Relaxed crystal structures

Ca11Cd(O2)6F12 (P1), relaxed in r2SCAN:
{"group": "P1", "cell": {"a": 8.347, "b": 7.843, "c": 7.671, "alpha": 104.81, "beta": 75.47, "gamma": 90}, "sites": [["Cd", "1a", 0.2174, 0.0115, 0.0455], ["Ca", "1a", 0.7799, 0.9919, 0.9671], ["Ca", "1a", 0.5542, 0.1738, 0.7007], ["Ca", "1a", 0.1125, 0.1575, 0.6347], ["Ca", "1a", 0.8864, 0.3421, 0.3675], ["Ca", "1a", 0.4453, 0.3246, 0.3002], ["Ca", "1a", 0.2213, 0.5075, 0.0312], ["Ca", "1a", 0.7789, 0.4915, 0.9668], ["Ca", "1a", 0.5539, 0.6764, 0.7008], ["Ca", "1a", 0.1125, 0.6599, 0.6352], ["Ca", "1a", 0.8866, 0.8411, 0.3663], ["Ca", "1a", 0.4456, 0.8252, 0.2995], ["O", "1a", 0.4816, 0.0255, 0.102], ["O", "1a", 0.5255, 0.9731, 0.8927], ["O", "1a", 0.8155, 0.1936, 0.7711], ["O", "1a", 0.8522, 0.1405, 0.5635], ["O", "1a", 0.1477, 0.3573, 0.4352], ["O", "1a", 0.1846, 0.3052, 0.2275], ["O", "1a", 0.4798, 0.526, 0.1043], ["O", "1a", 0.5184, 0.4741, 0.8965], ["O", "1a", 0.8155, 0.6916, 0.7703], ["O", "1a", 0.853, 0.6409, 0.5627], ["O", "1a", 0.1478, 0.8601, 0.4352], ["O", "1a", 0.1845, 0.8084, 0.2275], ["F", "1a", 0.3948, 0.1191, 0.4767], ["F", "1a", 0.6051, 0.8801, 0.5218], ["F", "1a", 0.7274, 0.2869, 0.1439], ["F", "1a", 0.9333, 0.0483, 0.1934], ["F", "1a", 0.0638, 0.4523, 0.8084], ["F", "1a", 0.2718, 0.2119, 0.8589], ["F", "1a", 0.3938, 0.6192, 0.4769], ["F", "1a", 0.6043, 0.3813, 0.5244], ["F", "1a", 0.7277, 0.7846, 0.1426], ["F", "1a", 0.9393, 0.5472, 0.1896], ["F", "1a", 0.0623, 0.9529, 0.8125], ["F", "1a", 0.2718, 0.7176, 0.8594]]}

Ca12(SeO)(O2)5F12 (P1), relaxed in r2SCAN:
{"group": "P1", "cell": {"a": 8.577, "b": 7.919, "c": 7.762, "alpha": 104.81, "beta": 76.5, "gamma": 89.93}, "sites": [["Ca", "1a", 0.2211, 0.0082, 0.0329], ["Ca", "1a", 0.8408, 0.9859, 0.944], ["Ca", "1a", 0.599, 0.1689, 0.6854], ["Ca", "1a", 0.149, 0.1584, 0.623], ["Ca", "1a", 0.9227, 0.3439, 0.3634], ["Ca", "1a", 0.4765, 0.3454, 0.3135], ["Ca", "1a", 0.26, 0.5039, 0.0278], ["Ca", "1a", 0.8195, 0.4879, 0.9649], ["Ca", "1a", 0.5969, 0.6716, 0.7011], ["Ca", "1a", 0.1412, 0.6509, 0.6347], ["Ca", "1a", 0.923, 0.8332, 0.3582], ["Ca", "1a", 0.4613, 0.8066, 0.3211], ["Se", "1a", 0.5211, 0.0127, 0.081], ["O", "1a", 0.606, 0.9592, 0.8354], ["O", "1a", 0.8605, 0.1973, 0.7594], ["O", "1a", 0.8907, 0.1369, 0.555], ["O", "1a", 0.1804, 0.3616, 0.4365], ["O", "1a", 0.2191, 0.3079, 0.2318], ["O", "1a", 0.5149, 0.5275, 0.1071], ["O", "1a", 0.5554, 0.4725, 0.9021], ["O", "1a", 0.8589, 0.6797, 0.7605], ["O", "1a", 0.8873, 0.6372, 0.5567], ["O", "1a", 0.1778, 0.8523, 0.4384], ["O", "1a", 0.212, 0.8053, 0.2333], ["F", "1a", 0.4255, 0.1161, 0.4671], ["F", "1a", 0.6476, 0.8657, 0.488], ["F", "1a", 0.7706, 0.294, 0.1416], ["F", "1a", 0.9679, 0.0525, 0.1893], ["F", "1a", 0.1039, 0.4476, 0.808], ["F", "1a", 0.312, 0.203, 0.8495], ["F", "1a", 0.4205, 0.6187, 0.4976], ["F", "1a", 0.6424, 0.3805, 0.5213], ["F", "1a", 0.8019, 0.7733, 0.1151], ["F", "1a", 0.985, 0.5395, 0.1847], ["F", "1a", 0.1005, 0.9486, 0.7955], ["F", "1a", 0.3048, 0.7198, 0.8611]]}

Ca11Pb(O2)6F12 (P1), relaxed in r2SCAN:
{"group": "P1", "cell": {"a": 8.406, "b": 7.919, "c": 7.751, "alpha": 104.79, "beta": 75.27, "gamma": 90}, "sites": [["Pb", "1a", 0.2203, 0.01, 0.0397], ["Ca", "1a", 0.7814, 0.9921, 0.9666], ["Ca", "1a", 0.5584, 0.1761, 0.6962], ["Ca", "1a", 0.1116, 0.1604, 0.6319], ["Ca", "1a", 0.8857, 0.345, 0.3683], ["Ca", "1a", 0.4485, 0.328, 0.3008], ["Ca", "1a", 0.2228, 0.5073, 0.0286], ["Ca", "1a", 0.7787, 0.4918, 0.9672], ["Ca", "1a", 0.5569, 0.673, 0.6985], ["Ca", "1a", 0.1116, 0.6562, 0.6315], ["Ca", "1a", 0.8857, 0.8399, 0.3696], ["Ca", "1a", 0.4482, 0.8229, 0.3011], ["O", "1a", 0.4914, 0.026, 0.102], ["O", "1a", 0.5281, 0.974, 0.895], ["O", "1a", 0.8142, 0.1946, 0.7712], ["O", "1a", 0.8521, 0.1421, 0.565], ["O", "1a", 0.147, 0.3613, 0.4397], ["O", "1a", 0.1854, 0.3187, 0.2348], ["O", "1a", 0.4811, 0.5254, 0.1021], ["O", "1a", 0.5218, 0.4742, 0.8959], ["O", "1a", 0.8138, 0.691, 0.7692], ["O", "1a", 0.8517, 0.6404, 0.5632], ["O", "1a", 0.1474, 0.8584, 0.4371], ["O", "1a", 0.1863, 0.7986, 0.232], ["F", "1a", 0.3969, 0.117, 0.4685], ["F", "1a", 0.6044, 0.8809, 0.525], ["F", "1a", 0.7286, 0.2894, 0.1432], ["F", "1a", 0.9156, 0.0516, 0.2062], ["F", "1a", 0.0569, 0.4527, 0.8097], ["F", "1a", 0.2776, 0.226, 0.8409], ["F", "1a", 0.3973, 0.6185, 0.4722], ["F", "1a", 0.6051, 0.3815, 0.5228], ["F", "1a", 0.7284, 0.7825, 0.1429], ["F", "1a", 0.9388, 0.5479, 0.1906], ["F", "1a", 0.0529, 0.9492, 0.7953], ["F", "1a", 0.2765, 0.6958, 0.8423]]}

BaCa11(O2)6F12 (P1), relaxed in r2SCAN:
{"group": "P1", "cell": {"a": 8.448, "b": 7.95, "c": 7.779, "alpha": 104.8, "beta": 75.26, "gamma": 90}, "sites": [["Ba", "1a", 0.2132, 0.0101, 0.0391], ["Ca", "1a", 0.7789, 0.9923, 0.9671], ["Ca", "1a", 0.56, 0.1767, 0.6952], ["Ca", "1a", 0.1101, 0.1621, 0.6313], ["Ca", "1a", 0.8838, 0.348, 0.37], ["Ca", "1a", 0.4494, 0.3287, 0.3003], ["Ca", "1a", 0.2233, 0.5078, 0.0292], ["Ca", "1a", 0.7783, 0.4921, 0.9675], ["Ca", "1a", 0.5577, 0.6723, 0.6985], ["Ca", "1a", 0.1113, 0.6538, 0.6285], ["Ca", "1a", 0.8841, 0.8382, 0.3723], ["Ca", "1a", 0.4487, 0.8221, 0.3011], ["O", "1a", 0.4973, 0.0259, 0.1014], ["O", "1a", 0.5306, 0.9741, 0.8955], ["O", "1a", 0.8144, 0.1952, 0.7714], ["O", "1a", 0.8512, 0.1426, 0.5658], ["O", "1a", 0.1449, 0.3614, 0.4426], ["O", "1a", 0.1844, 0.333, 0.2403], ["O", "1a", 0.4829, 0.5247, 0.0994], ["O", "1a", 0.5229, 0.4738, 0.8939], ["O", "1a", 0.8141, 0.6905, 0.7687], ["O", "1a", 0.8507, 0.6402, 0.5636], ["O", "1a", 0.1452, 0.8592, 0.4414], ["O", "1a", 0.1854, 0.7876, 0.2385], ["F", "1a", 0.3961, 0.1166, 0.4666], ["F", "1a", 0.6033, 0.8808, 0.526], ["F", "1a", 0.7291, 0.2908, 0.1434], ["F", "1a", 0.9081, 0.053, 0.2118], ["F", "1a", 0.0554, 0.453, 0.8113], ["F", "1a", 0.2783, 0.2276, 0.8369], ["F", "1a", 0.3976, 0.6181, 0.4706], ["F", "1a", 0.6049, 0.3817, 0.5223], ["F", "1a", 0.7287, 0.7815, 0.1433], ["F", "1a", 0.9357, 0.5481, 0.1907], ["F", "1a", 0.0504, 0.9494, 0.7948], ["F", "1a", 0.277, 0.6918, 0.8376]]}

Ca11Zn(O2)6F12 (P1), relaxed in r2SCAN:
{"group": "P1", "cell": {"a": 8.364, "b": 7.728, "c": 7.653, "alpha": 104.54, "beta": 75.79, "gamma": 89.99}, "sites": [["Zn", "1a", 0.2172, 0.019, 0.0708], ["Ca", "1a", 0.7928, 0.9903, 0.9599], ["Ca", "1a", 0.5513, 0.1712, 0.7048], ["Ca", "1a", 0.1139, 0.1569, 0.6375], ["Ca", "1a", 0.8874, 0.3413, 0.3682], ["Ca", "1a", 0.4442, 0.3234, 0.301], ["Ca", "1a", 0.2216, 0.5083, 0.0333], ["Ca", "1a", 0.778, 0.4918, 0.9671], ["Ca", "1a", 0.552, 0.6804, 0.7032], ["Ca", "1a", 0.1148, 0.6614, 0.6367], ["Ca", "1a", 0.8893, 0.8423, 0.3642], ["Ca", "1a", 0.4446, 0.8271, 0.2979], ["O", "1a", 0.4543, 0.0241, 0.0908], ["O", "1a", 0.5428, 0.9722, 0.8907], ["O", "1a", 0.8161, 0.1992, 0.7676], ["O", "1a", 0.8544, 0.1392, 0.5609], ["O", "1a", 0.1478, 0.357, 0.437], ["O", "1a", 0.1845, 0.2994, 0.2293], ["O", "1a", 0.4799, 0.5263, 0.1058], ["O", "1a", 0.5145, 0.4742, 0.8987], ["O", "1a", 0.8167, 0.6851, 0.7679], ["O", "1a", 0.8555, 0.6411, 0.5611], ["O", "1a", 0.1494, 0.8604, 0.4303], ["O", "1a", 0.186, 0.8149, 0.2228], ["F", "1a", 0.3929, 0.1204, 0.4812], ["F", "1a", 0.6089, 0.8794, 0.5161], ["F", "1a", 0.7246, 0.2795, 0.1452], ["F", "1a", 0.9573, 0.0454, 0.1773], ["F", "1a", 0.0711, 0.4527, 0.8116], ["F", "1a", 0.2697, 0.1936, 0.8743], ["F", "1a", 0.3931, 0.62, 0.4795], ["F", "1a", 0.6052, 0.381, 0.5251], ["F", "1a", 0.7256, 0.7925, 0.1423], ["F", "1a", 0.9389, 0.5467, 0.1872], ["F", "1a", 0.0568, 0.9493, 0.7995], ["F", "1a", 0.2713, 0.7403, 0.8703]]}

Ca12(SO)(O2)5F12 (P1), relaxed in r2SCAN:
{"group": "P1", "cell": {"a": 8.502, "b": 7.901, "c": 7.747, "alpha": 104.74, "beta": 75.98, "gamma": 89.98}, "sites": [["Ca", "1a", 0.2211, 0.0082, 0.0329], ["Ca", "1a", 0.8282, 0.9882, 0.9512], ["Ca", "1a", 0.5904, 0.1705, 0.6877], ["Ca", "1a", 0.1441, 0.158, 0.624], ["Ca", "1a", 0.9169, 0.3441, 0.3643], ["Ca", "1a", 0.472, 0.3414, 0.3094], ["Ca", "1a", 0.2533, 0.5052, 0.0284], ["Ca", "1a", 0.8116, 0.4889, 0.9647], ["Ca", "1a", 0.5887, 0.6737, 0.6994], ["Ca", "1a", 0.1386, 0.6539, 0.6327], ["Ca", "1a", 0.9176, 0.8352, 0.361], ["Ca", "1a", 0.4688, 0.8106, 0.3092], ["S", "1a", 0.5132, 0.0188, 0.0799], ["O", "1a", 0.5833, 0.9641, 0.8512], ["O", "1a", 0.8516, 0.1952, 0.7619], ["O", "1a", 0.8845, 0.138, 0.5566], ["O", "1a", 0.1753, 0.3618, 0.4365], ["O", "1a", 0.2107, 0.3092, 0.2312], ["O", "1a", 0.5099, 0.5247, 0.1029], ["O", "1a", 0.5496, 0.4722, 0.8973], ["O", "1a", 0.85, 0.6853, 0.7651], ["O", "1a", 0.8821, 0.6392, 0.5601], ["O", "1a", 0.1752, 0.8544, 0.4367], ["O", "1a", 0.2094, 0.8044, 0.2311], ["F", "1a", 0.4231, 0.1174, 0.4674], ["F", "1a", 0.6404, 0.8711, 0.5004], ["F", "1a", 0.7652, 0.2915, 0.141], ["F", "1a", 0.9615, 0.0484, 0.1896], ["F", "1a", 0.0965, 0.4496, 0.8077], ["F", "1a", 0.3048, 0.2058, 0.8506], ["F", "1a", 0.4188, 0.6198, 0.4889], ["F", "1a", 0.6365, 0.3818, 0.5209], ["F", "1a", 0.7733, 0.7757, 0.1301], ["F", "1a", 0.9748, 0.5438, 0.1856], ["F", "1a", 0.0931, 0.9499, 0.7992], ["F", "1a", 0.3013, 0.7193, 0.8585]]}

SrCa11(O2)6F12 (P1), relaxed in r2SCAN:
{"group": "P1", "cell": {"a": 8.386, "b": 7.901, "c": 7.733, "alpha": 104.8, "beta": 75.24, "gamma": 90}, "sites": [["Sr", "1a", 0.218, 0.0084, 0.0332], ["Ca", "1a", 0.7787, 0.992, 0.9673], ["Ca", "1a", 0.5573, 0.1758, 0.6974], ["Ca", "1a", 0.1114, 0.1602, 0.6323], ["Ca", "1a", 0.8864, 0.3443, 0.3679], ["Ca", "1a", 0.4474, 0.3266, 0.3004], ["Ca", "1a", 0.2222, 0.5081, 0.0316], ["Ca", "1a", 0.7788, 0.492, 0.9675], ["Ca", "1a", 0.5564, 0.6735, 0.6988], ["Ca", "1a", 0.1118, 0.6561, 0.6315], ["Ca", "1a", 0.8865, 0.8402, 0.3691], ["Ca", "1a", 0.447, 0.824, 0.3009], ["O", "1a", 0.4895, 0.0259, 0.1027], ["O", "1a", 0.525, 0.9741, 0.8957], ["O", "1a", 0.8148, 0.1937, 0.7703], ["O", "1a", 0.8521, 0.1415, 0.5637], ["O", "1a", 0.1468, 0.3612, 0.4399], ["O", "1a", 0.185, 0.3173, 0.2344], ["O", "1a", 0.4818, 0.5255, 0.1022], ["O", "1a", 0.5208, 0.474, 0.8956], ["O", "1a", 0.8145, 0.6916, 0.7697], ["O", "1a", 0.8515, 0.6405, 0.5633], ["O", "1a", 0.1469, 0.8588, 0.4398], ["O", "1a", 0.1853, 0.8, 0.234], ["F", "1a", 0.3958, 0.1181, 0.4722], ["F", "1a", 0.6041, 0.8811, 0.5248], ["F", "1a", 0.7293, 0.2881, 0.1431], ["F", "1a", 0.9256, 0.0499, 0.1994], ["F", "1a", 0.0589, 0.4526, 0.8106], ["F", "1a", 0.2745, 0.2208, 0.8476], ["F", "1a", 0.3968, 0.6186, 0.4737], ["F", "1a", 0.605, 0.3811, 0.5231], ["F", "1a", 0.7292, 0.7837, 0.1434], ["F", "1a", 0.9378, 0.5479, 0.1907], ["F", "1a", 0.0568, 0.9511, 0.8031], ["F", "1a", 0.274, 0.7033, 0.8479]]}

Ca11Mg(O2)6F12 (P1), relaxed in r2SCAN:
{"group": "P1", "cell": {"a": 8.333, "b": 7.739, "c": 7.656, "alpha": 104.61, "beta": 75.49, "gamma": 90.01}, "sites": [["Mg", "1a", 0.218, 0.0118, 0.0464], ["Ca", "1a", 0.7864, 0.9912, 0.962], ["Ca", "1a", 0.5518, 0.1726, 0.7036], ["Ca", "1a", 0.1131, 0.1575, 0.6368], ["Ca", "1a", 0.8892, 0.3403, 0.3661], ["Ca", "1a", 0.4434, 0.3227, 0.3004], ["Ca", "1a", 0.221, 0.5095, 0.0373], ["Ca", "1a", 0.7784, 0.4925, 0.9673], ["Ca", "1a", 0.553, 0.6796, 0.7011], ["Ca", "1a", 0.1138, 0.662, 0.6362], ["Ca", "1a", 0.8908, 0.8435, 0.363], ["Ca", "1a", 0.4441, 0.8284, 0.2981], ["O", "1a", 0.4573, 0.025, 0.0949], ["O", "1a", 0.5348, 0.9728, 0.8904], ["O", "1a", 0.8159, 0.1987, 0.7681], ["O", "1a", 0.8539, 0.1399, 0.561], ["O", "1a", 0.1479, 0.3587, 0.438], ["O", "1a", 0.185, 0.3009, 0.2297], ["O", "1a", 0.4812, 0.5266, 0.105], ["O", "1a", 0.5136, 0.4751, 0.8977], ["O", "1a", 0.8167, 0.6868, 0.7685], ["O", "1a", 0.8545, 0.6416, 0.5612], ["O", "1a", 0.1492, 0.8607, 0.4332], ["O", "1a", 0.1865, 0.8145, 0.2252], ["F", "1a", 0.3928, 0.1215, 0.4833], ["F", "1a", 0.6085, 0.8805, 0.5168], ["F", "1a", 0.7265, 0.2804, 0.1445], ["F", "1a", 0.9625, 0.0444, 0.1736], ["F", "1a", 0.0732, 0.4536, 0.8123], ["F", "1a", 0.2681, 0.1915, 0.8772], ["F", "1a", 0.3935, 0.6206, 0.4805], ["F", "1a", 0.6054, 0.3809, 0.5242], ["F", "1a", 0.7273, 0.7923, 0.1422], ["F", "1a", 0.9377, 0.5476, 0.1881], ["F", "1a", 0.0582, 0.9519, 0.8058], ["F", "1a", 0.269, 0.7474, 0.8747]]}

Ca11Sn(O2)6F12 (P1), relaxed in r2SCAN:
{"group": "P1", "cell": {"a": 8.394, "b": 7.897, "c": 7.754, "alpha": 104.71, "beta": 75.29, "gamma": 90}, "sites": [["Sn", "1a", 0.2264, 0.01, 0.0444], ["Ca", "1a", 0.783, 0.9918, 0.9656], ["Ca", "1a", 0.5569, 0.1762, 0.6966], ["Ca", "1a", 0.1116, 0.1602, 0.6327], ["Ca", "1a", 0.8856, 0.3431, 0.3682], ["Ca", "1a", 0.4476, 0.3289, 0.3025], ["Ca", "1a", 0.2222, 0.5063, 0.0272], ["Ca", "1a", 0.7779, 0.4918, 0.9675], ["Ca", "1a", 0.5556, 0.6729, 0.6991], ["Ca", "1a", 0.1108, 0.6572, 0.6329], ["Ca", "1a", 0.8854, 0.8411, 0.3694], ["Ca", "1a", 0.4479, 0.8223, 0.3022], ["O", "1a", 0.4815, 0.0256, 0.1014], ["O", "1a", 0.5271, 0.9735, 0.8944], ["O", "1a", 0.812, 0.1962, 0.7719], ["O", "1a", 0.8516, 0.1424, 0.566], ["O", "1a", 0.1479, 0.3607, 0.4373], ["O", "1a", 0.1859, 0.3046, 0.2311], ["O", "1a", 0.4782, 0.5258, 0.1054], ["O", "1a", 0.5206, 0.4753, 0.8994], ["O", "1a", 0.8116, 0.6896, 0.7696], ["O", "1a", 0.8516, 0.6403, 0.5636], ["O", "1a", 0.149, 0.8581, 0.4296], ["O", "1a", 0.1884, 0.8087, 0.2235], ["F", "1a", 0.397, 0.1161, 0.4664], ["F", "1a", 0.6045, 0.8809, 0.525], ["F", "1a", 0.7263, 0.2885, 0.1438], ["F", "1a", 0.9152, 0.051, 0.2062], ["F", "1a", 0.0551, 0.4533, 0.8095], ["F", "1a", 0.2788, 0.229, 0.8377], ["F", "1a", 0.3962, 0.6191, 0.4734], ["F", "1a", 0.6045, 0.3817, 0.5236], ["F", "1a", 0.7264, 0.783, 0.1429], ["F", "1a", 0.9411, 0.5479, 0.1917], ["F", "1a", 0.0474, 0.9464, 0.7856], ["F", "1a", 0.2767, 0.6947, 0.8423]]}
